Relaxed structures from a DFT study of Sn on Si's site next to Zn on Si's site in Si (Fd-3m)

They can include metastable forms, forms that only their symmetry keeps from distorting, and reference structures, such as a clean host or a free molecule. Many lattices were held, and may come from another functional. Learned potentials proposed many of the starting structures, and made any amorphous part.

A supercell with the defect (214 Si, 1 Sn and 1 Zn atoms, charge -2), relaxed in r2SCAN:
216
Lattice="16.3327 0 0 0 0 16.3327 0 -16.3327 0" pbc="T T T"
Si 6.113 -15.662 0.672
Si 11.572 -15.652 0.681
Si 0.642 -15.632 0.702
Si 3.393 -12.941 0.671
Si 8.845 -12.933 0.681
Si 14.289 -12.932 0.683
Si 0.681 -10.21 0.68
Si 6.122 -10.21 0.681
Si 11.569 -10.207 0.681
Si 3.403 -7.483 0.681
Si 8.847 -7.486 0.681
Si 14.299 -7.499 0.693
Si 0.709 -4.765 0.682
Si 6.123 -4.765 0.684
Si 11.556 -4.756 0.693
Si 3.423 -2.08 0.702
Si 8.845 -2.041 0.68
Si 14.29 -2.013 0.682
Si 4.759 -14.296 2.036
Si 10.209 -14.292 2.039
Si 2.044 -11.572 2.039
Si 7.484 -11.571 2.041
Si 12.93 -11.568 2.04
Si 4.763 -8.846 2.039
Si 10.21 -8.845 2.041
Si 7.486 -6.124 2.04
Si 12.933 -6.121 2.039
Si 15.657 -3.398 2.022
Si 2.038 -0.684 2.019
Si 7.483 -0.678 2.039
Si 15.661 -14.263 2.068
Si 15.653 -8.857 2.053
Si 2.033 -6.135 2.051
Si 4.792 -3.393 2.068
Si 10.198 -3.401 2.053
Si 12.92 -0.689 2.051
Si 3.393 -15.661 3.393
Si 8.845 -15.651 3.4
Si 14.289 -15.649 3.4
Si 0.68 -12.912 3.422
Si 6.12 -12.934 3.399
Si 11.569 -12.931 3.401
Si 3.403 -10.21 3.4
Si 8.846 -10.208 3.401
Si 14.29 -10.212 3.408
Si 0.685 -7.497 3.413
Si 6.124 -7.486 3.401
Si 11.572 -7.483 3.401
Si 3.406 -4.765 3.4
Si 8.842 -4.765 3.408
Si 14.299 -4.756 3.393
Si 0.681 -2.041 3.392
Si 6.143 -2.042 3.422
Si 11.558 -2.036 3.413
Si 2.044 -14.293 4.761
Si 7.483 -14.291 4.761
Si 12.93 -14.291 4.762
Si 4.763 -11.571 4.762
Si 10.208 -11.569 4.763
Si 15.652 -11.56 4.771
Si 2.044 -8.854 4.767
Si 7.486 -8.846 4.763
Si 12.93 -8.845 4.763
Si 4.764 -6.125 4.762
Si 10.21 -6.125 4.763
Si 15.653 -6.123 4.759
Si 2.042 -3.401 4.758
Si 7.495 -3.402 4.771
Si 12.931 -3.402 4.759
Si 4.762 -0.678 4.761
Si 10.201 -0.678 4.767
Si 15.654 -0.68 4.758
Si 0.68 -15.653 6.123
Si 6.121 -15.652 6.124
Si 11.567 -15.65 6.123
Si 3.403 -12.933 6.124
Si 8.845 -12.931 6.124
Si 14.289 -12.924 6.119
Si 0.683 -10.211 6.122
Si 6.124 -10.209 6.124
Si 11.569 -10.207 6.125
Si 3.405 -7.488 6.123
Si 8.848 -7.486 6.125
Si 14.292 -7.484 6.123
Si 0.682 -4.763 6.122
Si 6.131 -4.766 6.119
Si 11.57 -4.763 6.123
Si 3.402 -2.042 6.123
Si 8.843 -2.039 6.122
Si 14.291 -2.04 6.122
Si 4.761 -14.294 7.488
Si 10.208 -14.29 7.487
Si 15.652 -14.278 7.473
Si 2.043 -11.565 7.479
Si 7.485 -11.57 7.486
Si 12.929 -11.568 7.486
Si 15.652 -8.861 7.47
Si 4.764 -8.847 7.487
Si 10.21 -8.845 7.487
Si 2.044 -6.126 7.482
Si 7.487 -6.126 7.486
Si 12.933 -6.121 7.487
Si 4.777 -3.402 7.473
Si 10.194 -3.403 7.47
Si 15.654 -3.4 7.485
Si 2.039 -0.683 7.49
Si 7.489 -0.679 7.479
Si 12.928 -0.677 7.483
Si 8.844 -15.651 8.846
Si 14.296 -15.638 8.831
Si 0.684 -12.92 8.837
Si 6.122 -12.933 8.848
Si 11.569 -12.93 8.848
Si 3.404 -10.211 8.846
Si 8.847 -10.208 8.847
Si 14.291 -10.209 8.847
Si 0.679 -7.512 8.821
Si 6.125 -7.485 8.848
Si 11.571 -7.483 8.849
Si 3.417 -4.759 8.831
Si 8.846 -4.764 8.847
Si 14.294 -4.761 8.849
Si 6.134 -2.038 8.836
Si 11.543 -2.043 8.821
Si 3.401 -15.654 8.852
Si 0.678 -2.044 8.856
Si 2.031 -14.282 10.199
Si 7.483 -14.293 10.209
Si 12.931 -14.29 10.208
Si 4.762 -11.572 10.209
Si 10.208 -11.569 10.207
Si 15.652 -11.571 10.208
Si 2.044 -8.85 10.206
Si 7.486 -8.846 10.207
Si 12.933 -8.844 10.211
Si 15.665 -6.157 10.174
Si 4.764 -6.124 10.208
Si 10.211 -6.121 10.21
Si 2.069 -3.406 10.195
Si 7.484 -3.403 10.207
Si 12.898 -3.39 10.174
Si 4.773 -0.691 10.199
Si 10.205 -0.678 10.206
Si 15.648 -0.653 10.195
Si 0.746 -4.85 11.483
Si 14.205 -1.976 11.483
Si 0.704 -15.651 11.567
Si 6.119 -15.651 11.57
Si 11.552 -15.637 11.574
Si 3.404 -12.936 11.57
Si 8.84 -12.925 11.568
Si 14.297 -12.937 11.576
Si 0.681 -10.211 11.57
Si 6.13 -10.215 11.568
Si 11.569 -10.208 11.569
Si 3.418 -7.503 11.575
Si 8.847 -7.486 11.569
Si 14.294 -7.482 11.571
Si 6.117 -4.758 11.576
Si 11.573 -4.761 11.571
Si 3.404 -2.018 11.567
Si 8.844 -2.041 11.57
Si 4.786 -14.269 12.942
Si 10.195 -14.278 12.93
Si 15.653 -14.308 12.933
Si 2.04 -11.575 12.931
Si 7.492 -11.563 12.931
Si 12.93 -11.57 12.929
Si 4.777 -8.86 12.93
Si 10.194 -8.861 12.931
Si 15.655 -8.846 12.931
Si 12.9 -6.155 12.941
Si 2.071 -6.137 12.926
Si 7.485 -6.124 12.929
Si 4.747 -3.401 12.933
Si 10.209 -3.4 12.931
Si 2.065 -0.657 12.92
Si 7.48 -0.682 12.931
Si 12.917 -0.651 12.926
Sn 15.725 -3.33 12.996
Si 8.844 -15.653 14.292
Si 3.417 -15.638 14.256
Si 14.285 -15.647 14.318
Si 0.68 -12.941 14.292
Si 6.14 -12.915 14.289
Si 11.556 -12.918 14.294
Si 3.402 -10.211 14.292
Si 8.842 -10.212 14.291
Si 14.292 -10.209 14.292
Si 0.68 -7.476 14.289
Si 6.137 -7.498 14.294
Si 11.545 -7.51 14.287
Si 3.407 -4.769 14.318
Si 8.846 -4.763 14.292
Si 6.113 -2.042 14.292
Si 11.578 -2.042 14.289
Si 14.208 -4.847 14.354
Zn 0.84 -1.882 14.459
Si 2.037 -14.314 15.649
Si 12.918 -14.278 15.643
Si 2.04 -8.843 15.649
Si 4.776 -6.137 15.643
Si 4.741 -0.685 15.649
Si 10.212 -0.682 15.649
Si 7.482 -14.292 15.653
Si 4.762 -11.573 15.653
Si 10.201 -11.563 15.654
Si 15.653 -11.573 15.651
Si 7.492 -8.854 15.654
Si 12.93 -8.847 15.653
Si 10.208 -6.125 15.653
Si 15.652 -6.134 15.677
Si 2.076 -3.411 15.681
Si 7.481 -3.401 15.651
Si 12.921 -3.403 15.677
Si 15.643 -0.646 15.681
